Relaxed structures from a DFT study of MoOBr3 adsorbed on Mo(110) precovered with 8.0 O per nm²

They can include metastable forms and reference structures, such as a clean host or a free molecule. Learned potentials proposed many of the starting structures, and made any amorphous part.

A slab (Br3Mo65O10), relaxed in rev-vdW-DF2 with the first 32 atoms held:
78
Lattice="10.9074 0 0 -3.6358 10.2836 0 0 0 22.5" pbc="T T F"
Mo 0 0 6
Mo 2.727 0 6
Mo 5.454 0 6
Mo 8.181 0 6
Mo -0.909 2.571 6
Mo 1.818 2.571 6
Mo 4.545 2.571 6
Mo 7.272 2.571 6
Mo -1.818 5.142 6
Mo 0.909 5.142 6
Mo 3.636 5.142 6
Mo 6.363 5.142 6
Mo -2.727 7.713 6
Mo 0 7.713 6
Mo 2.727 7.713 6
Mo 5.454 7.713 6
Mo 0.909 1.285 8.226
Mo 3.636 1.285 8.226
Mo 6.363 1.285 8.226
Mo 9.089 1.285 8.226
Mo 0 3.856 8.226
Mo 2.727 3.856 8.226
Mo 5.454 3.856 8.226
Mo 8.181 3.856 8.226
Mo -0.909 6.427 8.226
Mo 1.818 6.427 8.226
Mo 4.545 6.427 8.226
Mo 7.272 6.427 8.226
Mo -1.818 8.998 8.226
Mo 0.909 8.998 8.226
Mo 3.636 8.998 8.226
Mo 6.363 8.998 8.226
Mo 1.798 2.568 10.426
Mo 9.974 2.553 10.417
Mo 0.904 5.146 10.434
Mo 2.707 7.739 10.429
Mo 2.699 0.021 10.478
Mo 5.42 0.037 10.491
Mo 8.169 0.004 10.488
Mo 4.516 2.603 10.489
Mo 7.236 2.615 10.495
Mo 3.605 5.169 10.465
Mo 6.335 5.158 10.506
Mo 9.073 5.159 10.468
Mo -0.012 7.73 10.455
Mo 5.45 7.705 10.462
Mo 8.177 7.713 10.475
Mo -3.628 10.266 10.46
Mo -0.056 3.771 12.529
Mo 8.983 1.291 12.639
Mo 2.609 3.996 12.632
Mo 1.801 6.578 12.646
Mo 3.595 9.113 12.644
Mo 0.834 1.298 12.732
Mo 3.476 1.438 12.716
Mo 6.271 1.427 12.733
Mo -0.956 6.369 12.667
Mo 7.208 6.442 12.746
Mo 4.442 6.571 12.667
Mo -1.826 8.954 12.748
Mo 6.324 9.012 12.715
Mo 0.901 9.099 12.69
Mo 8.132 3.876 12.76
Mo 5.327 3.966 12.824
O 7.757 2.225 13.91
O 4.905 2.29 13.917
O -2.199 7.317 13.907
O 5.851 7.393 13.893
O -3.198 9.934 13.884
O -0.462 10.036 13.856
O 2.311 10.037 13.854
O 4.991 9.977 13.86
O -1.127 4.75 14.004
O 6.801 4.803 13.953
Mo 0.916 4.956 14.535
Br 3.59 4.918 15.007
Br 1.074 7.468 15.115
Br 0.701 2.435 15.187

A slab (Br3Mo65O10), relaxed in rev-vdW-DF2 with the first 32 atoms held:
78
Lattice="10.9074 0 0 -3.6358 10.2836 0 0 0 22.5" pbc="T T F"
Mo 0 0 6
Mo 2.727 0 6
Mo 5.454 0 6
Mo 8.181 0 6
Mo -0.909 2.571 6
Mo 1.818 2.571 6
Mo 4.545 2.571 6
Mo 7.272 2.571 6
Mo -1.818 5.142 6
Mo 0.909 5.142 6
Mo 3.636 5.142 6
Mo 6.363 5.142 6
Mo -2.727 7.713 6
Mo 0 7.713 6
Mo 2.727 7.713 6
Mo 5.454 7.713 6
Mo 0.909 1.285 8.226
Mo 3.636 1.285 8.226
Mo 6.363 1.285 8.226
Mo 9.089 1.285 8.226
Mo 0 3.856 8.226
Mo 2.727 3.856 8.226
Mo 5.454 3.856 8.226
Mo 8.181 3.856 8.226
Mo -0.909 6.427 8.226
Mo 1.818 6.427 8.226
Mo 4.545 6.427 8.226
Mo 7.272 6.427 8.226
Mo -1.818 8.998 8.226
Mo 0.909 8.998 8.226
Mo 3.636 8.998 8.226
Mo 6.363 8.998 8.226
Mo 5.432 0.04 10.443
Mo 4.531 2.604 10.428
Mo 8.162 7.708 10.431
Mo -0.896 10.269 10.44
Mo 8.159 0.017 10.486
Mo 10.898 0.013 10.463
Mo 1.802 2.576 10.469
Mo 7.283 2.567 10.46
Mo 9.989 2.574 10.454
Mo -1.808 5.122 10.458
Mo 6.35 5.147 10.485
Mo 0.884 5.155 10.488
Mo 3.594 5.165 10.491
Mo -0.043 7.723 10.464
Mo 2.702 7.744 10.483
Mo 5.418 7.745 10.489
Mo 0.95 1.287 12.57
Mo 6.31 1.431 12.638
Mo 7.19 6.414 12.643
Mo 0.779 9.1 12.644
Mo 9.116 1.267 12.741
Mo 3.631 1.424 12.674
Mo 0.009 3.855 12.743
Mo 2.74 3.936 12.737
Mo 8.16 3.868 12.708
Mo 5.435 3.956 12.655
Mo -1.072 6.42 12.726
Mo 1.699 6.51 12.732
Mo 4.407 6.519 12.72
Mo -1.938 8.925 12.669
Mo 6.282 8.967 12.69
Mo 3.462 9.085 12.799
O -0.302 2.161 13.869
O 7.736 2.229 13.868
O -1.344 4.827 13.912
O 6.828 4.817 13.868
O 1.377 4.892 13.9
O 4.157 4.869 13.887
O 5.894 7.32 13.862
O 3.088 7.409 13.928
O 4.977 9.918 13.896
O -0.508 8.041 13.991
Mo -0.609 10.11 14.583
Br 1.999 10.133 14.984
Br -3.046 9.515 15.107
Br 3.016 2.339 15.2

A slab (Br3Mo65O10), relaxed in rev-vdW-DF2 with the first 32 atoms held:
78
Lattice="10.9074 0 0 -3.6358 10.2836 0 0 0 22.5" pbc="T T F"
Mo 0 0 6
Mo 2.727 0 6
Mo 5.454 0 6
Mo 8.181 0 6
Mo -0.909 2.571 6
Mo 1.818 2.571 6
Mo 4.545 2.571 6
Mo 7.272 2.571 6
Mo -1.818 5.142 6
Mo 0.909 5.142 6
Mo 3.636 5.142 6
Mo 6.363 5.142 6
Mo -2.727 7.713 6
Mo 0 7.713 6
Mo 2.727 7.713 6
Mo 5.454 7.713 6
Mo 0.909 1.285 8.226
Mo 3.636 1.285 8.226
Mo 6.363 1.285 8.226
Mo 9.089 1.285 8.226
Mo 0 3.856 8.226
Mo 2.727 3.856 8.226
Mo 5.454 3.856 8.226
Mo 8.181 3.856 8.226
Mo -0.909 6.427 8.226
Mo 1.818 6.427 8.226
Mo 4.545 6.427 8.226
Mo 7.272 6.427 8.226
Mo -1.818 8.998 8.226
Mo 0.909 8.998 8.226
Mo 3.636 8.998 8.226
Mo 6.363 8.998 8.226
Mo 4.559 2.578 10.434
Mo 8.182 7.688 10.435
Mo -0.873 10.251 10.439
Mo 1.817 10.28 10.443
Mo -0.86 2.549 10.482
Mo 1.873 2.548 10.47
Mo 7.305 2.549 10.486
Mo -1.79 5.124 10.503
Mo 0.952 5.119 10.499
Mo 3.643 5.143 10.464
Mo 6.366 5.136 10.479
Mo -0.001 7.701 10.459
Mo 2.733 7.711 10.454
Mo 5.449 7.716 10.477
Mo -3.609 10.271 10.455
Mo 4.54 10.277 10.467
Mo 3.757 1.271 12.649
Mo 6.44 1.363 12.64
Mo 5.584 3.916 12.62
Mo 6.361 8.922 12.62
Mo 1.041 1.17 12.653
Mo 9.278 1.226 12.742
Mo 0.192 3.701 12.739
Mo 8.337 3.829 12.736
Mo -0.854 6.327 12.73
Mo 1.847 6.347 12.666
Mo 7.319 6.337 12.717
Mo -1.869 8.88 12.667
Mo 0.918 8.888 12.695
Mo 3.592 9.055 12.71
Mo 2.857 3.779 12.778
Mo 4.524 6.465 12.754
O 7.804 0.423 13.825
O 6.84 2.951 13.847
O 9.673 2.854 13.914
O 0.492 5.382 13.877
O 8.644 5.438 13.932
O 3.152 5.458 13.906
O 5.865 5.491 13.895
O 7.627 8.04 13.864
O 4.927 8.127 13.873
O -0.572 8.111 14.022
Mo -0.523 10.134 14.617
Br 3.696 2.491 15.062
Br 1.845 9.214 15.238
Br 0.774 0.665 15.258

A slab (Br3Mo65O10), relaxed in rev-vdW-DF2 with the first 32 atoms held:
78
Lattice="10.9074 0 0 -3.6358 10.2836 0 0 0 22.5" pbc="T T F"
Mo 0 0 6
Mo 2.727 0 6
Mo 5.454 0 6
Mo 8.181 0 6
Mo -0.909 2.571 6
Mo 1.818 2.571 6
Mo 4.545 2.571 6
Mo 7.272 2.571 6
Mo -1.818 5.142 6
Mo 0.909 5.142 6
Mo 3.636 5.142 6
Mo 6.363 5.142 6
Mo -2.727 7.713 6
Mo 0 7.713 6
Mo 2.727 7.713 6
Mo 5.454 7.713 6
Mo 0.909 1.285 8.226
Mo 3.636 1.285 8.226
Mo 6.363 1.285 8.226
Mo 9.089 1.285 8.226
Mo 0 3.856 8.226
Mo 2.727 3.856 8.226
Mo 5.454 3.856 8.226
Mo 8.181 3.856 8.226
Mo -0.909 6.427 8.226
Mo 1.818 6.427 8.226
Mo 4.545 6.427 8.226
Mo 7.272 6.427 8.226
Mo -1.818 8.998 8.226
Mo 0.909 8.998 8.226
Mo 3.636 8.998 8.226
Mo 6.363 8.998 8.226
Mo 4.576 2.57 10.446
Mo 2.724 7.712 10.433
Mo 5.455 7.717 10.446
Mo 8.185 7.688 10.439
Mo 1.83 10.261 10.43
Mo 7.309 2.54 10.483
Mo -0.871 2.556 10.488
Mo 1.865 2.567 10.505
Mo -1.811 5.139 10.477
Mo 0.938 5.133 10.487
Mo 6.375 5.119 10.483
Mo 3.651 5.152 10.48
Mo -0.019 7.705 10.451
Mo -3.633 10.277 10.489
Mo -0.893 10.261 10.476
Mo 4.538 10.275 10.453
Mo 6.459 1.316 12.632
Mo 5.579 3.839 12.64
Mo 1.824 6.334 12.643
Mo 6.318 8.946 12.557
Mo 3.854 1.245 12.654
Mo 0.118 3.832 12.718
Mo 8.331 3.873 12.722
Mo -0.896 6.368 12.731
Mo 4.486 6.393 12.667
Mo 7.231 6.419 12.725
Mo -1.87 8.929 12.696
Mo 0.916 8.881 12.658
Mo 3.624 8.925 12.678
Mo 1.052 1.241 12.78
Mo 9.328 1.325 12.789
Mo 2.871 3.748 12.847
O 6.88 2.865 13.832
O 4.989 10.041 13.783
O 1.396 2.917 13.922
O 9.627 2.915 13.94
O 0.449 5.479 13.897
O 3.141 5.475 13.902
O 5.803 5.464 13.861
O 8.58 5.501 13.922
O 7.565 8.092 13.864
O -0.543 8.125 14.022
Mo -0.402 10.135 14.617
Br 3.97 2.364 15.144
Br 2.125 9.301 15.075
Br 0.902 0.361 15.433

A slab (Br3Mo65O10), relaxed in rev-vdW-DF2 with the first 32 atoms held:
78
Lattice="10.9074 0 0 -3.6358 10.2836 0 0 0 22.5" pbc="T T F"
Mo 0 0 6
Mo 2.727 0 6
Mo 5.454 0 6
Mo 8.181 0 6
Mo -0.909 2.571 6
Mo 1.818 2.571 6
Mo 4.545 2.571 6
Mo 7.272 2.571 6
Mo -1.818 5.142 6
Mo 0.909 5.142 6
Mo 3.636 5.142 6
Mo 6.363 5.142 6
Mo -2.727 7.713 6
Mo 0 7.713 6
Mo 2.727 7.713 6
Mo 5.454 7.713 6
Mo 0.909 1.285 8.226
Mo 3.636 1.285 8.226
Mo 6.363 1.285 8.226
Mo 9.089 1.285 8.226
Mo 0 3.856 8.226
Mo 2.727 3.856 8.226
Mo 5.454 3.856 8.226
Mo 8.181 3.856 8.226
Mo -0.909 6.427 8.226
Mo 1.818 6.427 8.226
Mo 4.545 6.427 8.226
Mo 7.272 6.427 8.226
Mo -1.818 8.998 8.226
Mo 0.909 8.998 8.226
Mo 3.636 8.998 8.226
Mo 6.363 8.998 8.226
Mo 1.798 2.567 10.426
Mo 9.974 2.553 10.417
Mo 0.904 5.146 10.434
Mo 2.707 7.738 10.429
Mo 2.699 0.021 10.479
Mo 5.42 0.036 10.492
Mo 8.17 0.003 10.488
Mo 4.516 2.603 10.489
Mo 7.237 2.615 10.495
Mo 3.605 5.168 10.465
Mo 6.335 5.158 10.506
Mo 9.073 5.159 10.468
Mo -0.012 7.73 10.455
Mo 5.45 7.704 10.462
Mo 8.176 7.713 10.475
Mo -3.627 10.266 10.461
Mo -0.055 3.771 12.528
Mo 8.983 1.29 12.639
Mo 2.609 3.996 12.632
Mo 1.802 6.577 12.646
Mo 3.595 9.112 12.644
Mo 0.834 1.299 12.735
Mo 3.476 1.438 12.716
Mo 6.271 1.426 12.733
Mo -0.957 6.369 12.667
Mo 7.208 6.441 12.746
Mo 4.442 6.57 12.666
Mo -1.826 8.954 12.748
Mo 6.324 9.011 12.716
Mo 0.901 9.099 12.69
Mo 8.132 3.875 12.76
Mo 5.327 3.965 12.824
O 7.758 2.224 13.91
O 4.905 2.289 13.917
O -2.199 7.316 13.908
O 5.851 7.392 13.893
O -3.198 9.934 13.885
O -0.462 10.036 13.856
O 2.311 10.036 13.854
O 4.99 9.976 13.86
O -1.124 4.751 14.004
O 6.802 4.802 13.953
Mo 0.918 4.953 14.536
Br 3.592 4.916 15.007
Br 1.075 7.466 15.115
Br 0.702 2.433 15.19

A slab (Mo64O9), relaxed in rev-vdW-DF2 with the first 32 atoms held:
73
Lattice="10.9074 0 0 -3.6358 10.2836 0 0 0 22.5" pbc="T T F"
Mo 0 0 6
Mo 2.727 0 6
Mo 5.454 0 6
Mo 8.181 0 6
Mo -0.909 2.571 6
Mo 1.818 2.571 6
Mo 4.545 2.571 6
Mo 7.272 2.571 6
Mo -1.818 5.142 6
Mo 0.909 5.142 6
Mo 3.636 5.142 6
Mo 6.363 5.142 6
Mo -2.727 7.713 6
Mo 0 7.713 6
Mo 2.727 7.713 6
Mo 5.454 7.713 6
Mo 0.909 1.285 8.226
Mo 3.636 1.285 8.226
Mo 6.363 1.285 8.226
Mo 9.089 1.285 8.226
Mo 0 3.856 8.226
Mo 2.727 3.856 8.226
Mo 5.454 3.856 8.226
Mo 8.181 3.856 8.226
Mo -0.909 6.427 8.226
Mo 1.818 6.427 8.226
Mo 4.545 6.427 8.226
Mo 7.272 6.427 8.226
Mo -1.818 8.998 8.226
Mo 0.909 8.998 8.226
Mo 3.636 8.998 8.226
Mo 6.363 8.998 8.226
Mo 9.988 2.589 10.445
Mo 0.906 5.144 10.429
Mo 9.074 5.172 10.449
Mo -0.034 7.718 10.45
Mo 2.706 7.716 10.445
Mo 0.004 0.003 10.473
Mo 2.701 0.015 10.478
Mo 5.42 0.009 10.503
Mo 8.174 0.005 10.491
Mo 1.802 2.588 10.454
Mo 4.516 2.591 10.483
Mo 7.252 2.6 10.503
Mo 3.615 5.152 10.454
Mo 6.341 5.162 10.478
Mo 5.452 7.708 10.473
Mo 8.164 7.725 10.463
Mo -0.065 3.842 12.571
Mo 2.602 3.945 12.615
Mo -0.872 6.401 12.588
Mo 1.81 6.493 12.572
Mo 0.763 1.303 12.664
Mo 8.99 1.274 12.676
Mo 3.459 1.398 12.723
Mo 6.228 1.382 12.744
Mo 8.15 3.812 12.691
Mo 5.289 3.984 12.723
Mo 4.48 6.561 12.663
Mo 0.941 9.042 12.691
Mo 6.347 9.009 12.727
Mo 3.613 9.095 12.676
Mo 7.299 6.403 12.755
Mo -1.787 8.98 12.755
O 7.713 2.221 13.888
O 4.847 2.357 13.879
O 6.788 4.759 13.862
O -2.107 7.274 13.876
O 5.873 7.336 13.876
O -3.142 10.015 13.876
O -0.406 10.01 13.862
O 2.295 9.985 13.887
O 5.008 9.955 13.894
